Relaxed structures from a DFT study of an O vacancy near the interface of amorphous HfO2 on amorphous InGaZnO4

They can include metastable forms and reference structures, such as a clean host or a free molecule. Learned potentials proposed many of the starting structures, and made any amorphous part.

A periodic cell (Ga20Hf40In20O159Zn20, charge +2), relaxed in r2SCAN:
259
Lattice="11 0 0 0 11 0 0 0 26.3517" pbc="T T T"
O 7.877 1.058 0.039
O 6.059 8.395 0.067
In 1.706 9.325 0.249
O 4.349 5.733 0.419
O 5.164 0.096 0.459
Ga 0.84 4.343 0.722
O 3.432 8.285 0.67
In 9.529 2.169 0.917
O 10.34 5.597 0.874
Zn 5.228 2.04 1.014
O 0.203 7.966 1.109
O 7.605 9.793 1.515
Zn 6.972 7.53 1.6
O 7.166 5.447 1.678
In 4.831 9.589 1.838
O 0.726 10.309 1.846
In 1.868 1.056 1.933
In 9.679 9.583 1.874
O 0.712 2.844 1.977
O 1.826 5.374 1.976
Zn 7.262 0.61 2.075
O 3.646 2.167 2.201
Ga 8.975 5.524 2.247
In 3.628 6.612 2.234
O 6.629 2.436 2.345
O 8.785 7.479 2.286
Ga 0.644 6.784 2.473
O 9.253 0.844 2.639
O 9.207 3.671 2.656
O 5.354 7.767 2.778
O 3.187 10.458 2.837
Zn 2.949 3.789 2.907
Zn 6.191 4.222 2.906
O 1.978 7.842 3.122
O 5.836 10.879 3.4
O 4.502 4.901 3.452
O 10.447 5.945 3.633
Ga 1.598 9.626 3.589
Zn 4.215 0.951 3.728
In 0.093 3.86 3.8
Zn 8.132 2.465 3.87
O 10.335 9.304 3.93
O 1.217 0.631 4.101
O 7.663 6.002 4.519
In 9.123 7.619 4.524
In 10.186 0.393 4.608
O 1.989 4.021 4.585
In 5.786 7.208 4.761
Ga 6.828 10.4 4.849
O 3.667 6.834 4.941
O 6.748 3.293 5.026
O 7.292 8.673 4.973
O 8.16 0.704 5.226
O 10.193 2.647 5.203
O 3.729 1.746 5.403
O 2.057 9.441 5.444
In 3.645 4.822 5.563
Ga 7.261 4.828 5.887
In 2.018 0.63 6.103
Zn 5.416 2.178 6.082
Ga 2.996 8.019 6.131
O 5.972 0.098 6.342
O 5.636 5.622 6.317
O 9.916 7.531 6.478
O 10.957 10.755 6.504
O 4.761 8.47 6.716
Zn 0.39 8.811 6.776
Ga 10.634 3.066 6.951
Ga 7.734 0.992 7.091
O 0.076 4.779 7.432
O 8.334 4.902 7.39
O 1.826 7.444 7.413
Ga 4.877 10.141 7.48
O 0.998 1.934 7.622
O 3.287 4.505 7.592
Ga 9.762 6.107 7.583
O 6.46 2.263 7.71
Zn 5.548 6.964 7.739
O 3.143 10.724 7.713
O 9.19 2.177 7.769
Zn 1.745 5.619 8.093
O 8.453 10.611 8.082
In 10.399 0.406 8.45
O 7.201 7.261 8.69
O 0.596 9.549 8.843
In 7.801 3.474 8.926
O 5.742 10.4 9.064
Zn 2.028 2.268 9.177
Ga 4.194 4.526 9.284
O 4.528 6.428 9.286
O 10.264 6.681 9.329
In 7.569 9.183 9.251
Ga 2.382 9.987 9.258
Zn 5.509 1.389 9.442
O 3.94 2.667 9.562
O 3.647 8.884 9.998
O 6.104 4.46 10.068
O 2.418 5.382 10.133
Ga 10.906 8.335 10.066
O 2.176 0.457 10.298
O 7.182 1.96 10.276
O 10.101 0.945 10.424
O 9.043 3.965 10.575
In 6.343 6.583 10.557
Ga 3.168 7.128 10.562
O 9.283 9.04 10.605
Ga 9.652 5.688 10.771
O 1.357 2.742 10.975
O 1.398 7.888 11.074
O 6.505 8.762 11.102
Ga 4.932 9.836 11.077
In 8.303 0.633 11.338
O 5.091 0.659 11.332
Zn 0.66 0.603 11.553
In 3.413 1.822 11.575
O 8.196 6.41 11.626
Zn 6.752 3.329 11.717
Ga 1.729 4.399 11.653
O 0.011 5.202 11.914
O 4.572 6.711 11.922
O 3.519 3.894 12.173
In 9.876 3.214 12.413
In 8.57 8.43 12.533
O 0.334 9.959 12.584
O 4.22 9.377 12.751
O 7.923 2.154 12.886
Ga 4.496 5.187 12.929
Ga 1.069 8.314 12.949
O 8.134 10.5 13.028
O 10.774 1.552 13.21
O 6.216 4.49 13.249
O 2.674 1.012 13.343
O 2.033 6.676 13.445
O 10.399 7.479 13.35
Zn 5.51 8.207 13.433
O 1.19 3.915 13.6
Zn 7.79 5.781 13.673
O 7.214 7.604 13.836
Zn 10.232 10.703 13.913
O 9.392 4.581 13.989
Hf 0.236 5.726 14.105
Zn 3.266 10.289 14.095
Hf 1.429 2.109 14.44
Hf 7.436 0.976 14.605
O 1.865 8.825 14.745
O 4.275 5.465 14.779
O 5.664 2.277 15.121
Hf 3.008 7.111 15.265
O 4.742 8.184 15.325
O 8.962 10.874 15.395
O 0.684 0.319 15.526
Hf 5.702 4.237 15.469
O 8.429 2.359 15.713
O 7.359 5.301 15.725
O 6.077 10.811 15.661
O 2.883 2.595 15.843
O 1.665 5.641 15.83
O 0.084 2.799 15.922
O 10.218 6.013 15.906
O 3.352 10.671 16.017
Hf 9.289 4.221 16.165
Hf 4.493 1.206 16.47
Hf 10.011 1.135 16.562
Hf 5.872 9.047 16.723
Hf 1.358 9.735 16.675
O 7.604 8.03 16.775
O 10.863 8.265 17.093
O 2.475 7.828 17.154
Hf 0.622 6.406 17.432
Hf 1.765 3.35 17.463
O 5.562 4.397 17.496
O 10.902 4.326 17.659
Hf 7.019 6.243 17.694
O 10.483 10.595 17.816
O 8.382 4.616 17.913
O 5.286 7.314 17.885
O 5.847 1.364 17.989
Hf 9.112 8.793 18.088
O 3.485 2.238 18.224
O 9.336 1.955 18.295
O 2.285 10.265 18.329
O 5.105 9.84 18.487
O 7.919 10.36 18.488
O 1.042 1.964 18.633
O 2.109 5.137 18.556
Hf 3.557 8.452 19.014
Hf 5.235 3.048 19.08
O 8.165 7.178 19.078
Hf 9.809 3.75 19.295
O 10.588 6.158 19.295
Hf 9.701 0.409 19.647
Hf 6.323 0.146 19.713
Hf 2.55 0.823 19.658
O 1.651 7.791 19.681
O 9.973 9.019 19.93
O 6.888 2.555 20.121
O 4.583 1.299 20.355
Hf 1.355 5.788 20.357
O 8.565 4.78 20.465
O 0.58 0.183 20.598
O 4.491 4.114 20.622
O 4.221 7.462 20.626
O 3.052 9.905 20.585
O 0.378 4.064 20.708
O 9.735 2.171 20.76
O 8.094 0.148 20.864
Hf 9.229 6.665 20.867
Hf 0.777 9.122 21.036
O 2.321 2.125 21.307
O 5.968 9.894 21.402
Hf 7.482 3.6 21.748
O 0.102 7.065 21.731
O 7.917 7.834 21.816
Hf 0.415 2.263 21.863
Hf 4.491 5.782 21.86
O 2.408 5.887 22.048
O 6.454 5.316 22.134
Hf 4.129 2.295 22.326
Hf 4.159 9.27 22.273
Hf 7.924 9.78 22.373
O 10.073 9.584 22.529
O 2.073 8.692 22.58
O 4.038 0.249 22.826
O 8.888 5.592 22.82
O 6.128 2.467 22.862
O 5.05 7.45 23.117
O 8.666 2.903 23.24
O 4.061 4.243 23.215
O 0.623 0.82 23.426
O 0.378 3.4 23.512
Hf 7.234 6.746 23.533
Hf 1.447 7.003 23.493
O 8.507 0.121 23.985
O 7.264 8.77 24.074
O 3.237 2.093 24.273
Hf 9.657 4.408 24.341
Hf 10.388 10.432 24.365
O 3.919 9.297 24.512
O 6.104 0.313 24.552
Hf 7.292 1.999 24.583
O 0.026 6.031 24.594
O 2.922 6.363 24.667
O 5.844 5.822 24.823
Hf 4.107 0.256 24.909
O 0.586 8.627 24.876
Hf 1.18 2.059 25.001
Hf 3.978 4.348 25.218
O 8.437 6.354 25.234
Hf 4.547 7.438 25.341
O 8.199 3.618 25.599
O 5.524 3.053 25.718
Hf 7.262 10.029 25.775
O 10.773 0.803 25.891
O 10.715 3.34 25.915
Hf 10.103 7.278 25.888
O 9.282 9.26 25.889
O 2.238 3.687 26.012
O 2.359 0.402 26.124
Zn 6.86 4.894 26.217

A periodic cell (Ga20Hf40In20O159Zn20), relaxed in r2SCAN:
259
Lattice="11 0 0 0 11 0 0 0 26.3517" pbc="T T T"
O 7.861 1.038 0.029
O 5.976 8.404 0.042
In 1.658 9.335 0.221
O 5.165 0.081 0.434
O 4.252 5.754 0.424
Ga 0.844 4.32 0.747
O 3.37 8.302 0.69
O 10.278 5.539 0.794
In 9.465 2.18 0.949
Zn 5.242 2.024 1.034
O 0.186 7.945 1.078
O 7.556 9.772 1.512
Zn 6.963 7.539 1.556
O 7.149 5.44 1.687
In 4.811 9.586 1.835
O 0.716 10.305 1.826
In 9.658 9.595 1.864
In 1.856 1.051 1.964
O 0.734 2.854 2.017
O 1.79 5.391 1.975
Zn 7.261 0.585 2.12
O 3.652 2.151 2.201
Ga 8.961 5.521 2.244
O 8.789 7.482 2.231
O 6.666 2.425 2.326
In 3.607 6.602 2.294
Ga 0.634 6.808 2.468
O 9.261 0.792 2.608
O 9.203 3.66 2.663
O 5.349 7.763 2.761
O 3.174 10.453 2.842
Zn 2.936 3.757 2.935
Zn 6.191 4.204 2.915
O 1.959 7.848 3.137
O 4.489 4.883 3.426
O 5.816 10.873 3.401
O 10.427 5.952 3.599
Ga 1.575 9.627 3.601
Zn 4.199 0.936 3.752
In 0.088 3.874 3.829
Zn 8.135 2.485 3.921
O 10.343 9.298 3.913
O 1.2 0.618 4.098
O 7.673 6.009 4.494
In 9.126 7.623 4.52
In 10.173 0.38 4.626
O 1.984 4.042 4.599
In 5.792 7.228 4.756
O 3.665 6.822 4.918
Ga 6.812 10.41 4.858
O 6.714 3.323 5.009
O 7.305 8.69 4.95
O 8.14 0.73 5.205
O 10.172 2.639 5.206
O 3.704 1.746 5.408
O 2.049 9.436 5.449
In 3.679 4.801 5.57
Ga 7.266 4.847 5.878
In 2.001 0.629 6.122
Zn 5.384 2.202 6.106
Ga 2.994 8.006 6.12
O 5.96 0.107 6.348
O 5.651 5.657 6.313
O 9.931 7.534 6.468
O 10.951 10.763 6.523
O 4.761 8.473 6.695
Zn 0.39 8.82 6.796
Ga 10.626 3.063 6.96
Ga 7.734 1.001 7.091
O 0.088 4.783 7.398
O 8.339 4.909 7.381
O 1.839 7.446 7.425
Ga 4.873 10.137 7.485
O 3.302 4.494 7.605
Ga 9.771 6.107 7.574
O 0.985 1.933 7.652
O 6.456 2.267 7.713
Zn 5.565 6.99 7.746
O 3.14 10.726 7.726
O 9.183 2.182 7.785
O 8.463 10.601 8.049
Zn 1.755 5.607 8.072
In 10.381 0.422 8.497
O 7.223 7.287 8.697
In 7.792 3.493 8.932
O 0.592 9.551 8.866
O 5.734 10.389 9.079
Zn 2.038 2.255 9.193
Ga 4.206 4.513 9.292
O 4.542 6.428 9.288
O 10.303 6.654 9.324
In 7.601 9.205 9.293
Ga 2.384 9.976 9.26
Zn 5.522 1.384 9.433
O 3.944 2.643 9.569
O 3.653 8.871 9.993
O 6.094 4.46 10.097
O 2.438 5.36 10.148
Ga 10.93 8.302 10.072
O 2.192 0.429 10.336
O 7.174 1.989 10.298
O 10.046 0.955 10.503
O 9.099 3.942 10.544
In 6.376 6.569 10.543
Ga 3.185 7.113 10.553
O 9.32 8.995 10.66
Ga 9.693 5.66 10.766
O 1.357 2.706 11.007
O 1.42 7.865 11.097
O 6.509 8.734 11.145
Ga 4.941 9.829 11.057
In 8.185 0.524 11.338
O 5.147 0.644 11.356
Zn 0.642 0.58 11.549
In 3.442 1.776 11.58
O 8.232 6.366 11.633
Zn 6.714 3.265 11.744
Ga 1.757 4.368 11.655
O 0.033 5.171 11.936
O 4.587 6.686 11.937
O 3.565 3.853 12.149
In 9.862 3.117 12.353
In 8.6 8.386 12.573
O 4.219 9.359 12.729
O 0.417 9.973 12.651
O 7.93 2.091 12.92
Ga 4.523 5.146 12.912
Ga 1.095 8.303 12.957
O 8.238 10.466 13.148
O 10.839 1.558 13.284
O 6.23 4.435 13.279
Zn 5.516 8.129 13.32
O 2.787 1.024 13.416
O 10.435 7.461 13.392
O 2.032 6.664 13.476
O 1.303 3.93 13.601
Zn 7.824 5.716 13.624
O 7.21 7.529 13.821
Zn 10.241 10.71 13.917
O 9.423 4.52 14.005
Hf 0.238 5.67 14.092
Zn 3.326 10.273 14.107
Hf 1.5 2.132 14.436
Hf 7.55 0.956 14.672
O 4.259 5.404 14.768
O 1.92 8.824 14.768
O 5.741 2.256 15.193
O 4.728 8.105 15.227
Hf 3.002 7.039 15.256
Hf 5.704 4.214 15.466
O 9.097 10.891 15.513
O 0.816 0.359 15.607
O 7.362 5.294 15.727
O 6.185 10.817 15.703
O 8.537 2.361 15.767
O 2.964 2.596 15.888
O 0.188 2.87 15.922
O 1.668 5.561 15.857
O 10.227 6.004 15.915
O 3.558 10.587 16.063
Hf 9.291 4.241 16.212
Hf 4.541 1.238 16.54
Hf 10.156 1.2 16.647
Hf 5.728 9.069 16.618
Hf 1.384 9.704 16.643
O 7.511 8.121 16.682
O 10.867 8.292 17.018
O 2.463 7.779 17.148
Hf 0.619 6.417 17.414
Hf 1.775 3.367 17.462
O 5.554 4.408 17.494
Hf 6.96 6.287 17.609
O 10.836 4.261 17.751
O 5.223 7.308 17.85
Hf 9.069 8.897 17.904
O 10.462 10.593 17.866
O 8.349 4.713 17.967
O 5.902 1.393 18.072
O 9.302 1.954 18.344
O 3.506 2.242 18.296
O 2.298 10.213 18.311
O 1.051 1.819 18.435
O 5.059 9.805 18.468
O 7.907 10.394 18.513
O 2.085 5.164 18.559
O 8.117 7.294 18.936
Hf 3.515 8.413 19.007
Hf 5.364 3.099 19.162
O 10.598 6.23 19.208
Hf 9.638 3.784 19.379
Hf 2.511 0.822 19.585
Hf 9.603 0.415 19.671
O 1.626 7.817 19.678
Hf 6.232 10.98 19.706
O 9.912 8.976 19.866
O 7.125 3.179 20.064
Hf 1.274 5.77 20.347
O 4.814 1.369 20.422
O 0.555 0.194 20.54
O 0.401 3.994 20.62
Hf 9.239 7.002 20.628
O 4.154 7.442 20.627
O 3.044 9.937 20.577
O 4.394 4.068 20.67
O 8.822 5.033 20.745
O 9.737 2.149 20.795
O 7.965 0.197 20.877
Hf 0.775 9.155 21.01
O 2.353 2.06 21.255
O 5.93 9.766 21.386
O 0.034 7.108 21.681
Hf 0.442 2.219 21.843
Hf 7.538 3.876 21.935
Hf 4.382 5.782 21.863
O 7.969 7.811 21.927
O 6.349 5.501 22.028
O 2.294 5.888 22.053
Hf 4.165 2.336 22.306
Hf 4.098 9.281 22.304
Hf 7.886 9.804 22.4
O 10.037 9.64 22.452
O 2.016 8.702 22.557
O 4.078 0.257 22.805
O 6.155 2.609 22.869
O 4.007 4.263 23.241
O 4.934 7.458 23.168
O 8.728 2.781 23.291
O 8.453 5.311 23.265
O 0.64 0.791 23.404
O 0.429 3.366 23.498
Hf 1.333 7.022 23.495
Hf 7.076 6.805 23.598
O 8.483 0.1 23.979
O 7.143 8.845 24.054
O 3.23 2.078 24.237
Hf 9.723 4.228 24.385
Hf 10.361 10.428 24.354
O 6.093 0.339 24.518
O 10.818 6.056 24.489
O 3.824 9.328 24.525
Hf 7.275 2.005 24.599
O 2.781 6.413 24.682
O 5.732 5.777 24.838
O 0.523 8.625 24.845
Hf 4.105 0.275 24.904
Hf 1.216 1.999 25.014
Hf 4.001 4.324 25.251
O 8.184 6.655 25.443
Hf 4.422 7.437 25.389
O 5.491 2.991 25.7
O 8.214 3.593 25.678
Hf 7.218 10.039 25.785
O 10.777 0.747 25.856
Hf 9.999 7.272 25.906
O 9.252 9.298 25.888
O 10.748 3.245 25.954
O 2.233 3.67 26.012
O 2.359 0.429 26.123
Zn 6.982 5.031 26.174

A periodic cell (Ga20Hf40In20O159Zn20), relaxed in r2SCAN:
259
Lattice="11 0 0 0 11 0 0 0 26.3517" pbc="T T T"
O 7.879 1.03 0.001
O 6 8.404 0.015
In 1.663 9.353 0.215
O 5.175 0.083 0.434
O 4.271 5.764 0.425
O 3.379 8.315 0.686
Ga 0.854 4.331 0.752
O 10.284 5.551 0.783
Zn 5.252 2.031 1.031
In 9.427 2.212 0.953
O 0.191 7.966 1.072
O 7.568 9.779 1.497
Zn 6.977 7.559 1.553
O 7.16 5.455 1.691
In 4.808 9.6 1.839
O 0.726 10.321 1.825
In 9.669 9.615 1.861
In 1.865 1.065 1.979
O 0.783 2.888 2.044
O 1.801 5.421 1.96
Zn 7.264 0.582 2.119
O 3.673 2.157 2.208
Ga 8.973 5.54 2.241
O 8.802 7.5 2.227
O 6.71 2.44 2.287
In 3.62 6.61 2.299
Ga 0.645 6.829 2.464
O 9.264 0.808 2.607
O 9.221 3.678 2.664
O 5.362 7.779 2.753
Zn 2.935 3.764 2.932
Zn 6.201 4.203 2.91
O 3.18 10.465 2.853
O 1.969 7.866 3.137
O 4.498 4.886 3.416
O 5.826 10.888 3.403
O 10.439 5.971 3.595
Ga 1.578 9.64 3.609
Zn 4.205 0.945 3.762
In 0.098 3.896 3.842
Zn 8.154 2.494 3.922
O 10.356 9.312 3.911
O 1.206 0.628 4.106
O 7.689 6.022 4.492
In 9.141 7.637 4.521
In 10.179 0.391 4.631
O 1.996 4.068 4.601
In 5.81 7.24 4.752
O 3.684 6.836 4.908
O 7.318 8.704 4.947
Ga 6.82 10.423 4.863
O 6.719 3.333 4.991
O 8.147 0.742 5.211
O 10.173 2.652 5.208
O 3.706 1.754 5.415
O 2.062 9.447 5.455
In 3.695 4.812 5.567
Ga 7.277 4.852 5.87
In 2.009 0.635 6.134
Zn 5.388 2.217 6.105
Ga 3.009 8.014 6.117
O 5.664 5.664 6.307
O 5.965 0.116 6.351
O 9.937 7.545 6.474
O 10.957 10.767 6.525
O 4.772 8.481 6.702
Zn 0.406 8.824 6.801
Ga 10.625 3.071 6.965
Ga 7.734 1.012 7.098
O 0.094 4.79 7.397
O 8.348 4.909 7.375
O 1.851 7.447 7.415
Ga 4.881 10.146 7.492
O 3.315 4.507 7.604
Ga 9.775 6.113 7.574
O 0.985 1.941 7.656
O 6.455 2.282 7.711
Zn 5.571 6.987 7.747
O 3.149 10.733 7.741
O 9.184 2.188 7.79
Zn 1.763 5.613 8.068
O 8.465 10.611 8.054
In 10.389 0.424 8.496
O 7.228 7.274 8.7
In 7.789 3.505 8.932
O 0.607 9.555 8.863
O 5.744 10.401 9.084
Zn 2.021 2.268 9.208
Ga 4.204 4.527 9.296
O 4.543 6.445 9.291
O 10.31 6.655 9.325
In 7.603 9.197 9.272
Ga 2.396 9.989 9.28
Zn 5.505 1.391 9.44
O 3.933 2.656 9.585
O 3.66 8.892 10.039
O 6.089 4.469 10.105
Ga 10.933 8.307 10.062
O 2.446 5.367 10.153
O 2.172 0.443 10.347
O 7.165 1.99 10.288
O 10.05 0.951 10.499
O 9.101 3.942 10.547
In 6.37 6.585 10.56
Ga 3.193 7.12 10.568
O 9.321 9.001 10.638
Ga 9.698 5.66 10.766
O 1.339 2.725 11.016
O 1.419 7.875 11.091
O 6.538 8.75 11.131
Ga 4.968 9.829 11.092
In 8.191 0.547 11.328
O 5.126 0.654 11.369
Zn 0.631 0.562 11.573
In 3.42 1.794 11.592
O 8.234 6.362 11.633
Zn 6.703 3.275 11.737
Ga 1.754 4.384 11.663
O 0.039 5.18 11.941
O 4.593 6.707 11.942
O 3.54 3.867 12.189
In 9.867 3.129 12.359
In 8.592 8.383 12.545
O 0.362 9.951 12.655
O 4.287 9.376 12.786
O 7.892 2.095 12.916
Ga 4.52 5.17 12.913
Ga 1.084 8.289 12.951
O 8.168 10.46 13.104
O 10.78 1.535 13.284
O 6.22 4.437 13.281
O 2.702 1.021 13.392
O 10.429 7.452 13.398
O 2.054 6.653 13.453
Zn 5.545 8.179 13.478
O 1.25 3.893 13.632
Zn 7.832 5.706 13.642
O 7.238 7.52 13.824
Zn 10.168 10.692 13.912
O 9.43 4.512 14.01
Hf 0.258 5.681 14.105
Zn 3.332 10.305 14.096
Hf 1.431 2.102 14.465
Hf 7.431 0.948 14.633
O 1.944 8.813 14.728
O 4.287 5.438 14.775
O 5.649 2.244 15.176
Hf 3.056 7.084 15.247
O 4.784 8.161 15.373
Hf 5.696 4.199 15.46
O 8.936 10.854 15.474
O 0.641 0.302 15.601
O 7.375 5.218 15.731
O 6.033 10.808 15.679
O 8.431 2.342 15.755
O 1.682 5.623 15.822
O 2.882 2.578 15.91
O 10.233 5.977 15.927
O 0.095 2.804 15.958
O 3.312 10.705 16.03
Hf 9.301 4.208 16.198
Hf 4.498 1.191 16.548
Hf 9.987 1.151 16.606
O 7.625 7.881 16.633
Hf 1.425 9.71 16.59
Hf 5.963 9.062 16.792
O 10.885 8.293 17.016
O 2.494 7.779 17.146
Hf 0.647 6.414 17.4
Hf 1.746 3.305 17.512
O 5.546 4.417 17.501
Hf 6.984 6.202 17.642
O 10.868 4.263 17.746
Hf 9.061 8.787 17.926
O 10.219 10.591 17.892
O 8.378 4.669 17.974
O 5.32 7.385 17.965
O 5.937 1.41 18.059
O 7.453 9.989 18.191
O 3.504 2.192 18.288
O 9.295 1.963 18.362
O 4.852 9.932 18.39
O 2.151 10.196 18.352
O 2.113 5.134 18.545
O 1.03 1.814 18.575
O 8.126 7.213 18.986
Hf 3.517 8.409 18.992
Hf 5.362 3.087 19.163
O 10.623 6.21 19.216
Hf 9.688 3.786 19.375
Hf 2.565 0.786 19.622
Hf 6.203 10.95 19.61
Hf 9.779 0.463 19.71
O 1.642 7.787 19.67
O 9.918 8.945 19.856
O 7.101 3.178 20.084
Hf 1.321 5.763 20.334
O 4.79 1.346 20.398
O 8.031 0.064 20.619
O 0.617 0.172 20.61
O 0.438 4.003 20.633
O 4.162 7.436 20.627
O 3.065 9.908 20.576
O 4.392 4.069 20.668
O 8.851 5 20.749
Hf 9.266 6.966 20.656
O 9.776 2.166 20.831
Hf 0.801 9.118 21.009
O 2.38 2.061 21.27
O 5.947 9.796 21.356
O 0.065 7.105 21.692
Hf 0.488 2.261 21.877
Hf 7.551 3.884 21.938
Hf 4.399 5.782 21.859
O 7.981 7.815 21.913
O 6.367 5.507 22.028
O 2.314 5.879 22.059
Hf 4.182 2.332 22.312
Hf 4.122 9.276 22.303
Hf 7.902 9.806 22.337
O 10.05 9.651 22.419
O 2.042 8.692 22.556
O 4.092 0.251 22.803
O 6.176 2.594 22.855
O 4.033 4.257 23.242
O 4.955 7.465 23.167
O 8.74 2.805 23.305
O 8.48 5.334 23.257
O 0.652 0.812 23.412
O 0.445 3.394 23.526
Hf 1.354 7.015 23.499
Hf 7.089 6.819 23.599
O 8.487 0.125 23.905
O 7.17 8.868 24.012
O 3.235 2.074 24.232
Hf 10.356 10.442 24.332
Hf 9.728 4.247 24.406
O 6.098 0.346 24.518
O 10.835 6.066 24.496
O 3.832 9.329 24.525
Hf 7.28 2.011 24.596
O 2.804 6.398 24.68
O 5.746 5.783 24.834
O 0.532 8.635 24.832
Hf 4.112 0.277 24.904
Hf 1.222 1.995 25.036
Hf 4.006 4.334 25.251
O 8.197 6.665 25.437
Hf 4.433 7.442 25.394
O 5.498 2.993 25.691
O 8.216 3.602 25.692
O 10.784 0.735 25.847
Hf 7.224 10.04 25.765
Hf 10.011 7.292 25.898
O 9.252 9.311 25.856
O 10.751 3.238 25.976
O 2.241 3.675 26.013
O 2.373 0.442 26.132
Zn 6.982 5.046 26.181
